Relaxed surfaces of MnSeO4 (Pnma)

Miller indices refer to the conventional cell with roughly a = 9.2 Å, b = 7.0 Å, c = 5.0 Å. A slab's termination, or an adsorbate's site, needn't be the most stable one. Unless it was free, the lattice is the bulk crystal's, which may come from another functional.

A (021) slab (16 Mn, 64 O and 16 Se atoms), relaxed in r2SCAN+rVV10+U with the first 44 atoms held:
96
Lattice="9.2864 0 0 0 12.0804 0 0 0 27.3834" pbc="T T F"
O 3.468 1.144 11.401
O 3.353 4.832 11.433
Se 1.691 4.951 11.516
Mn 0 1.995 11.561
Mn 0 8.035 11.561
Se 7.596 11.119 11.606
O 5.818 2.846 11.721
O 5.933 11.238 11.69
O 5.814 5.813 12.121
O 1.175 3.578 12.235
O 5.818 8.475 12.308
O 1.171 6.24 12.421
O 1.175 9.206 12.822
O 1.29 0.814 12.853
Se 2.953 0.934 12.937
Mn 4.643 4.018 12.982
Se 6.334 7.101 13.026
Mn 4.643 10.058 12.982
O 7.997 7.221 13.11
O 8.112 10.909 13.142
O 8.116 1.795 13.542
O 8.112 4.457 13.728
O 3.468 11.641 13.655
O 3.472 2.222 13.842
O 3.468 5.189 14.242
O 3.353 8.877 14.273
Mn 0 0 14.402
Se 7.596 3.084 14.447
Mn 0 6.04 14.402
Se 1.691 8.997 14.357
O 5.933 3.203 14.53
O 5.818 6.892 14.562
O 5.814 9.858 14.962
O 5.818 0.44 15.148
O 1.175 7.623 15.076
O 1.171 10.285 15.262
O 1.175 1.171 15.662
O 1.29 4.86 15.694
Mn 4.643 2.023 15.822
Se 2.953 4.979 15.778
Mn 4.643 8.063 15.822
Se 6.334 11.147 15.867
O 8.112 2.874 15.982
O 7.997 11.266 15.951
O 0.9 2.26 7.405
O 8.347 5.544 7.997
O 8.373 8.247 8.086
O 0.407 11.847 8.344
O 2.94 0.611 8.427
O 3.471 9.465 8.413
Se 1.377 1.101 8.482
Mn 0.044 3.83 8.711
O 6.116 6.924 8.737
Se 7.759 6.872 8.779
Mn 9.216 9.95 8.877
O 5.743 1.451 9.408
O 5.504 4.149 9.38
O 1.147 1.964 9.883
Se 3.042 9.03 9.897
O 7.861 3.024 10.037
O 1.177 5.081 9.963
O 1.357 8.966 10.025
Mn 4.331 12.074 9.963
Se 6.189 2.86 10.127
Mn 4.874 5.999 10.167
O 8.184 6.802 10.371
O 3.534 7.565 10.453
O 8.074 9.797 10.692
O 8.219 0.343 10.861
O 3.577 10.237 10.941
O 8.221 5.86 16.442
O 3.575 3.675 16.523
O 3.431 6.301 16.691
O 8.176 8.533 16.931
O 3.542 9.297 17.012
Mn 0.229 10.1 17.216
O 3.217 0.993 17.346
Se 1.546 1.158 17.256
Mn 8.974 4.024 17.42
O 6 7.131 17.359
O 5.82 11.018 17.421
O 5.79 2.055 17.5
Se 7.685 7.068 17.487
O 1.1 2.566 17.975
O 0.861 11.949 18.003
Mn 4.572 6.148 18.506
O 1.472 9.173 18.644
Se 3.115 9.226 18.603
Mn 4.686 0.188 18.672
Se 6.02 2.917 18.901
O 7.582 3.407 18.957
O 5.051 4.252 19.039
O 8.115 6.633 18.971
O 3.729 7.851 19.296
O 3.702 10.555 19.386
O 5.542 1.757 19.978

A (110) slab (8 Mn, 32 O and 8 Se atoms), relaxed in r2SCAN+rVV10+U:
48
Lattice="4.9432 0 0 0 11.5946 0 0 0 26.2001" pbc="T T F"
O 0.747 10.288 7.048
O 3.481 11.287 8.306
O 4.817 5.449 8.354
Se 0.085 10.739 8.427
O 4.004 2.869 8.451
Mn 2.583 1.426 9.009
Mn 4.895 7.295 9.247
O 0.891 0.288 9.325
Se 4.799 4.057 9.253
O 0.05 9.362 9.472
O 1.395 3.528 9.583
O 1.896 6.874 9.889
O 4.089 4.46 10.685
O 2.701 1.642 11.133
O 4.057 7.527 11.218
Se 2.446 7.164 11.416
O 3.241 10.671 11.369
Mn 2.389 3.738 11.605
Mn 0.078 9.648 11.628
Se 2.536 0.326 12.148
O 1.697 8.415 12.139
O 2.185 5.809 12.339
O 0.956 11.509 12.447
O 0.762 2.975 12.639
O 3.233 0.744 13.561
O 3.428 3.804 13.753
O 4.657 9.505 13.861
Se 0.064 3.393 14.052
O 4.169 6.898 14.061
Mn 2.55 5.666 14.572
Mn 4.86 11.576 14.595
O 0.769 4.642 14.831
Se 4.918 8.149 14.784
O 1.586 7.787 14.982
O 0.229 2.077 15.067
O 1.618 10.853 15.515
O 4.368 8.44 16.311
O 3.867 0.191 16.617
O 2.521 5.952 16.728
O 3.363 3.431 16.876
Se 2.327 11.257 16.947
Mn 2.424 8.019 16.953
Mn 0.112 2.293 17.191
O 1.532 0.85 17.749
Se 2.557 4.575 17.773
O 2.345 9.864 17.846
O 1.01 4.027 17.894
O 3.219 5.025 19.152

A (011) slab (12 Mn, 48 O and 12 Se atoms), relaxed in r2SCAN+rVV10+U with the first 30 atoms held:
72
Lattice="8.5224 0 0 0 9.2864 0 0 0 26.785" pbc="T T F"
O 2.282 5.814 11.167
O 6.543 8.116 11.167
Mn 0 0 11.379
Mn 4.261 4.643 11.379
O 1.979 1.171 11.592
O 6.241 3.472 11.592
O 8.357 5.818 12.229
O 4.096 8.112 12.229
Se 1.369 6.334 12.449
Se 5.63 7.596 12.449
O 5.545 5.933 12.568
O 1.284 7.997 12.568
O 7.838 1.175 12.958
O 3.577 3.468 12.958
Mn 2.828 0 13.393
Mn 7.089 4.643 13.393
O 2.078 5.818 13.827
O 6.34 8.112 13.827
O 4.371 1.29 14.217
O 0.11 3.353 14.217
Se 0.025 1.691 14.336
Se 4.287 2.953 14.336
O 1.56 1.175 14.556
O 5.821 3.468 14.556
O 7.937 5.814 15.193
O 3.676 8.116 15.193
Mn 5.655 0 15.406
Mn 1.394 4.643 15.406
O 7.635 1.171 15.618
O 3.373 3.472 15.618
O 5.027 5.931 7.09
O 0.652 7.884 7.103
O 6.754 8.097 8.228
Mn 2.212 8.565 8.252
O 2.618 6.011 8.357
Se 4.258 6.348 8.414
Se 8.223 7.424 8.372
O 8.177 5.812 8.62
O 4.128 8.072 8.6
O 2.173 1.232 8.891
O 6.191 3.297 8.887
Mn 1.31 4.829 9.489
Mn 5.648 9.22 9.553
O 0.57 8.106 9.67
O 4.909 5.869 9.842
O 7.186 1.239 10.246
Se 7.019 2.926 10.204
O 2.871 3.418 10.199
Se 2.839 1.763 10.296
O 0.071 3.421 10.304
O 4.383 1.263 10.481
O 5.534 5.905 16.306
O 2.731 5.882 16.539
Se 7.078 6.407 16.489
O 1.324 8.063 16.482
Se 2.898 7.569 16.581
O 7.046 8.061 16.586
O 5.008 1.226 16.943
O 0.825 3.463 17.115
Mn 4.268 4.576 17.233
Mn 0.084 0.185 17.296
O 7.746 5.876 17.894
O 3.727 7.94 17.898
O 1.739 1.169 18.166
O 5.789 3.429 18.186
O 7.298 1.366 18.429
Se 5.659 1.704 18.372
Se 1.693 2.781 18.413
Mn 7.705 3.923 18.533
O 3.162 3.453 18.558
O 4.889 1.287 19.696
O 0.741 3.241 19.682

A (111) slab (12 Mn, 48 O and 12 Se atoms), relaxed in r2SCAN+rVV10+U with the first 28 atoms held:
72
Lattice="8.5224 0 0 2.8671 10.1219 0 0 0 25.3631" pbc="T T F"
Mn 4.261 4.26 10.834
O 9.207 8.07 10.766
Mn 5.695 9.321 10.834
O 7.838 0.45 10.903
O 2.282 5.419 11.105
O 3.577 2.554 11.815
O 6.543 7.53 12.021
O 4.371 0.054 12.104
O 8.357 5 12.082
Se 8.548 0.375 12.372
O 5.545 4.97 12.438
O 4.427 9.936 12.369
Se 9.891 5.385 12.489
Mn 7.089 3.459 12.682
Mn 8.522 8.52 12.682
Se 4.287 1.533 12.874
O 8.632 1.948 12.925
Se 5.63 6.543 12.991
O 4.096 7.104 12.994
O 5.821 1.918 13.281
O 9.807 6.864 13.259
O 10.502 9.509 13.342
O 2.078 4.364 13.548
O 3.373 1.499 14.258
Mn 1.394 2.658 14.529
O 6.34 6.468 14.46
Mn 2.828 7.719 14.529
O 7.838 8.97 14.597
O 3.734 1.553 7.546
O 5.073 7.226 7.458
O 1.068 1.627 7.669
O 6.163 4.107 8.026
Mn 5.316 0.548 8.094
O 9.58 9.081 8.28
Se 2.442 1.951 8.495
O 2.623 6.594 8.453
O 6.967 1.608 8.592
O 8.351 6.607 8.679
Se 4.186 7.045 8.772
Mn 0.054 0.139 8.969
O 2.724 3.517 8.971
Se 6.942 3.232 9.107
Mn 9.864 5.153 9.158
O 7.225 9.055 9.244
Se 8.61 8.101 9.257
O 8.504 3.612 9.443
O 4.066 8.571 9.559
O 2.315 0.994 9.832
O 4.817 6.047 9.928
O 6.137 3.168 10.578
O 8.057 3.71 14.85
O 3.544 5.957 15.412
O 0.791 0.813 15.599
O 5.628 3.365 15.782
O 4.599 8.44 15.881
O 10.033 8.483 16.107
Se 8.411 8.849 16.117
Mn 4.26 1.924 16.177
O 2.778 3.419 16.171
Se 7.149 3.791 16.249
Mn 5.547 6.527 16.432
Se 4.517 9.917 16.627
O 5.665 0.349 16.683
Se 2.934 5.039 16.692
O 7.131 5.267 16.915
O 3.099 0.403 17.014
Mn 7.607 0.7 17.089
O 7.455 7.956 17.058
O 10.01 5.522 17.168
O 7.741 2.701 17.333
O 4.22 5.191 17.715
O 3.543 9.834 17.952

A (100) slab (8 Mn, 32 O and 8 Se atoms), relaxed in r2SCAN+rVV10+U:
48
Lattice="4.9432 0 0 0 6.9424 0 0 0 31.591" pbc="T T F"
Se 2.816 5.21 7.176
O 3.548 3.82 7.846
O 3.551 6.599 7.849
O 1.295 5.213 7.949
O 0.46 1.738 8.092
Mn 0.181 0.083 8.817
Mn 0.173 3.387 8.823
O 4.739 5.205 10.031
O 3.831 1.74 10.141
O 1.541 0.329 10.163
O 1.538 3.144 10.163
Se 2.283 1.737 10.618
Se 4.78 5.207 11.718
O 4.027 3.842 12.209
O 4.028 6.573 12.207
O 2.087 1.736 12.272
O 1.375 5.206 12.34
Mn 2.402 3.492 13.485
Mn 2.402 6.92 13.484
O 0.696 0.352 14.633
O 3.364 1.736 14.649
O 0.696 3.119 14.633
O 2.639 5.206 14.772
Se 0 1.736 15.153
Se 2.471 5.207 16.438
O 0.167 1.736 16.819
O 0.892 5.207 16.942
O 3.167 3.823 16.958
O 3.168 6.59 16.958
Mn 4.873 0.022 18.107
Mn 4.873 3.451 18.106
O 3.847 1.736 19.251
O 4.559 5.206 19.319
O 1.556 0.37 19.384
O 1.555 3.1 19.382
Se 2.308 1.736 19.873
Se 4.755 5.205 20.973
O 4.009 3.798 21.428
O 1.359 5.202 21.45
O 4.012 6.614 21.428
O 2.268 1.737 21.56
Mn 2.644 3.556 22.768
Mn 2.653 6.86 22.774
O 2.932 5.205 23.499
O 3.766 1.73 23.642
O 1.08 0.344 23.742
O 1.077 3.122 23.745
Se 0.345 1.732 24.415

A (021) slab (24 Mn, 96 O and 24 Se atoms), relaxed in r2SCAN+rVV10+U with the first 52 atoms held:
144
Lattice="9.2864 0 0 0 12.0804 0 0 0 33.0649" pbc="T T F"
O 8.116 1.795 13.542
O 8.112 4.457 13.728
O 3.468 11.641 13.655
O 3.472 2.222 13.842
O 3.468 5.189 14.242
O 3.353 8.877 14.273
Mn 0 0 14.402
Se 7.596 3.084 14.447
Mn 0 6.04 14.402
Se 1.691 8.997 14.357
O 5.933 3.203 14.53
O 5.818 6.892 14.562
O 5.814 9.858 14.962
O 5.818 0.44 15.148
O 1.175 7.623 15.076
O 1.171 10.285 15.262
O 1.175 1.171 15.662
O 1.29 4.86 15.694
Mn 4.643 2.023 15.822
Se 2.953 4.979 15.778
Mn 4.643 8.063 15.822
Se 6.334 11.147 15.867
O 8.112 2.874 15.982
O 7.997 11.266 15.951
O 8.116 5.841 16.383
O 3.468 3.606 16.496
O 8.112 8.502 16.569
O 3.472 6.268 16.682
O 3.353 0.842 17.114
O 3.468 9.234 17.083
Se 1.691 0.962 17.198
Mn 0 4.045 17.243
Mn 0 10.086 17.243
Se 7.596 7.129 17.287
O 5.933 7.249 17.371
O 5.818 10.937 17.403
O 5.814 1.823 17.803
O 1.175 11.669 17.917
O 5.818 4.485 17.989
O 1.171 2.25 18.103
O 1.175 5.217 18.503
O 1.29 8.905 18.534
Se 2.953 9.024 18.618
Mn 4.643 0.028 18.663
Se 6.334 3.112 18.708
Mn 4.643 6.068 18.663
O 7.997 3.231 18.792
O 8.112 6.919 18.823
O 8.116 9.886 19.223
O 3.468 7.651 19.337
O 8.112 0.467 19.409
O 3.472 10.313 19.523
O 0.757 2.425 7.556
O 8.355 5.707 7.877
O 8.382 8.402 8.055
O 2.92 0.888 8.318
O 0.442 11.93 8.272
Se 1.333 1.222 8.54
Mn 9.217 4.002 8.662
O 6.148 7.047 8.716
Se 7.787 7.009 8.718
Mn 9.219 10.091 8.894
O 3.725 10.228 8.939
O 5.76 1.55 9.369
O 5.558 4.24 9.427
Mn 4.283 0.09 9.777
O 1.285 5.037 9.844
O 1.433 9.048 9.882
O 1.158 1.844 10.048
O 7.894 3.095 10.049
Se 6.22 2.921 10.14
O 3.64 7.683 10.06
Se 3.096 9.22 10.078
Mn 4.975 6.111 10.196
O 8.265 6.853 10.29
O 8.149 9.843 10.717
O 8.16 0.395 10.887
O 3.538 1.117 11.415
O 3.429 4.947 11.393
Se 1.76 4.978 11.412
O 5.868 11.163 11.426
Mn 0.092 8.055 11.502
O 3.325 10.012 11.488
Mn 9.176 2.091 11.648
Se 7.52 11.145 11.574
O 5.894 2.848 11.746
O 5.898 5.789 12.134
O 1.221 3.656 12.211
O 1.221 6.308 12.25
O 5.789 8.428 12.286
O 1.291 0.831 12.867
Se 2.957 0.926 12.928
O 1.068 9.225 12.867
Mn 4.616 3.982 12.952
Se 6.374 7.101 13.041
Mn 4.738 10.11 13.028
O 8.031 7.249 13.124
O 7.92 10.974 13.152
O 3.277 1.134 19.913
O 3.387 4.859 19.941
Mn 0.095 1.998 20.037
Se 1.731 5.007 20.024
Mn 9.259 8.126 20.113
Se 7.6 11.183 20.136
O 5.711 2.884 20.198
O 5.935 11.277 20.198
O 1.146 3.68 20.779
O 5.864 5.8 20.815
O 1.255 6.32 20.931
O 5.864 8.452 20.855
O 1.251 9.26 21.319
Mn 4.533 10.017 21.417
Se 2.877 0.964 21.491
O 1.225 0.946 21.639
O 7.968 2.096 21.577
Mn 4.735 4.053 21.563
Se 6.404 7.13 21.653
O 8.072 7.161 21.672
O 8.182 10.991 21.65
O 3.517 11.714 22.178
O 3.506 2.266 22.347
O 3.621 5.255 22.774
Mn 0.332 5.998 22.869
Se 1.577 9.187 22.925
Se 7.739 2.888 22.987
O 8.283 4.425 23.005
O 3.251 9.013 23.016
O 5.801 10.264 23.017
O 6.076 3.06 23.183
O 5.928 7.071 23.221
Mn 8.926 12.019 23.288
O 0.915 7.868 23.638
O 1.117 10.558 23.696
O 8.368 1.88 24.126
Mn 4.576 2.017 24.171
O 1.505 5.061 24.349
Se 3.144 5.099 24.347
Mn 4.574 8.106 24.403
Se 5.976 10.886 24.525
O 7.563 11.22 24.747
O 5.086 0.178 24.793
O 3.739 3.706 25.009
O 3.712 6.401 25.187
O 5.401 9.683 25.509

A (100) slab (12 Mn, 48 O and 12 Se atoms), relaxed in r2SCAN+rVV10+U with the first 26 atoms held:
72
Lattice="4.9432 0 0 0 6.9424 0 0 0 40.8774" pbc="T T F"
Se 0.078 1.736 15.165
Se 2.549 5.207 16.426
O 0.224 1.736 16.827
O 3.26 3.829 16.942
O 0.975 5.207 16.946
O 3.26 6.584 16.942
Mn 0 0 18.117
Mn 0 3.471 18.117
O 1.683 0.358 19.292
O 3.968 1.736 19.288
O 1.683 3.113 19.292
O 4.72 5.207 19.407
Se 2.394 1.736 19.808
Se 4.865 5.207 21.07
O 2.248 1.736 21.471
O 4.155 3.829 21.585
O 1.497 5.207 21.59
O 4.155 6.584 21.585
Mn 2.472 0 22.76
Mn 2.472 3.471 22.76
O 0.789 0.358 23.935
O 3.447 1.736 23.931
O 0.789 3.113 23.935
O 2.695 5.207 24.05
Se 0.078 1.736 24.451
Se 2.549 5.207 25.713
Se 2.881 5.227 7.172
O 3.608 3.837 7.845
O 3.627 6.615 7.834
O 1.361 5.245 7.949
O 0.524 1.759 8.089
Mn 0.266 0.091 8.791
Mn 0.219 3.395 8.841
O 4.803 5.198 10.03
O 1.611 0.336 10.149
O 3.897 1.756 10.138
O 1.6 3.152 10.167
Se 2.349 1.745 10.614
Se 4.852 5.205 11.717
O 4.102 3.842 12.219
O 4.102 6.574 12.202
O 2.152 1.734 12.267
O 1.449 5.209 12.334
Mn 2.472 3.488 13.483
Mn 2.476 6.925 13.48
O 0.78 0.354 14.645
O 3.447 1.736 14.641
O 0.779 3.119 14.649
O 2.704 5.207 14.762
O 0.233 1.735 26.115
O 3.251 3.824 26.228
O 0.976 5.207 26.236
O 3.252 6.588 26.232
Mn 0.005 0.017 27.397
Mn 0.001 3.455 27.394
O 3.92 1.733 28.544
O 4.624 5.208 28.61
O 1.63 0.369 28.676
O 1.631 3.1 28.659
Se 2.38 1.737 29.16
Se 4.82 5.198 30.263
O 4.071 3.79 30.711
O 1.425 5.186 30.739
O 4.083 6.606 30.728
O 2.331 1.745 30.847
Mn 2.691 3.547 32.036
Mn 2.737 6.851 32.087
O 2.996 5.183 32.789
O 3.833 1.698 32.928
O 1.155 0.327 33.043
O 1.136 3.106 33.032
Se 0.409 1.716 33.705

A (110) slab (12 Mn, 48 O and 12 Se atoms), relaxed in r2SCAN+rVV10+U with the first 32 atoms held:
72
Lattice="4.9432 0 0 0 11.5946 0 0 0 31.7605" pbc="T T F"
O 1.683 8.361 12.126
O 2.248 5.791 12.328
O 0.975 11.493 12.399
O 0.789 2.992 12.7
O 3.26 0.726 13.5
O 3.447 3.82 13.801
O 4.72 9.522 13.872
Se 0.078 3.404 14.112
O 4.155 6.953 14.074
Mn 0 0 14.49
Mn 2.472 5.797 14.49
O 0.789 4.642 14.907
Se 4.865 8.191 14.868
O 0.224 2.072 15.108
O 1.497 7.774 15.179
O 1.683 10.868 15.481
O 4.155 8.602 16.28
O 3.968 0.102 16.581
O 2.695 5.804 16.652
O 3.26 3.234 16.854
Se 2.394 11.28 16.893
Mn 0 2.078 17.27
Mn 2.472 7.876 17.27
Se 2.549 4.472 17.648
O 1.683 0.923 17.687
O 2.248 9.948 17.888
O 0.975 4.055 17.959
O 0.789 7.149 18.261
O 3.26 4.883 19.06
O 4.72 2.085 19.433
O 3.447 7.977 19.361
O 4.155 11.11 19.634
O 0.77 10.257 7.038
O 3.51 11.272 8.292
O 4.034 2.866 8.441
O 4.825 5.444 8.362
Se 0.115 10.726 8.416
Mn 2.611 1.426 8.967
Mn 4.922 7.3 9.216
O 0.922 0.29 9.29
Se 4.82 4.05 9.259
O 0.088 9.357 9.472
O 1.418 3.529 9.59
O 1.913 6.838 9.867
O 4.105 4.436 10.692
O 2.711 1.626 11.091
O 4.07 7.524 11.189
O 3.252 10.64 11.323
Se 2.465 7.142 11.387
Mn 2.425 3.702 11.643
Mn 0.072 9.601 11.649
Se 2.556 0.303 12.094
Se 0.085 7.573 19.666
Mn 4.896 4.174 20.118
Mn 2.544 9.869 20.111
Se 4.937 0.733 20.373
O 0.78 8.831 20.438
O 1.598 0.352 20.572
O 0.239 6.249 20.669
O 1.633 3.44 21.068
O 4.384 1.038 21.893
O 3.889 4.346 22.171
O 2.56 10.113 22.289
Mn 2.451 0.576 22.544
Se 2.349 3.826 22.501
O 3.393 7.585 22.47
Mn 0.139 6.45 22.793
O 1.562 5.01 23.319
Se 2.586 8.744 23.345
O 2.353 2.432 23.399
O 1.039 8.198 23.468
O 3.242 9.214 24.722
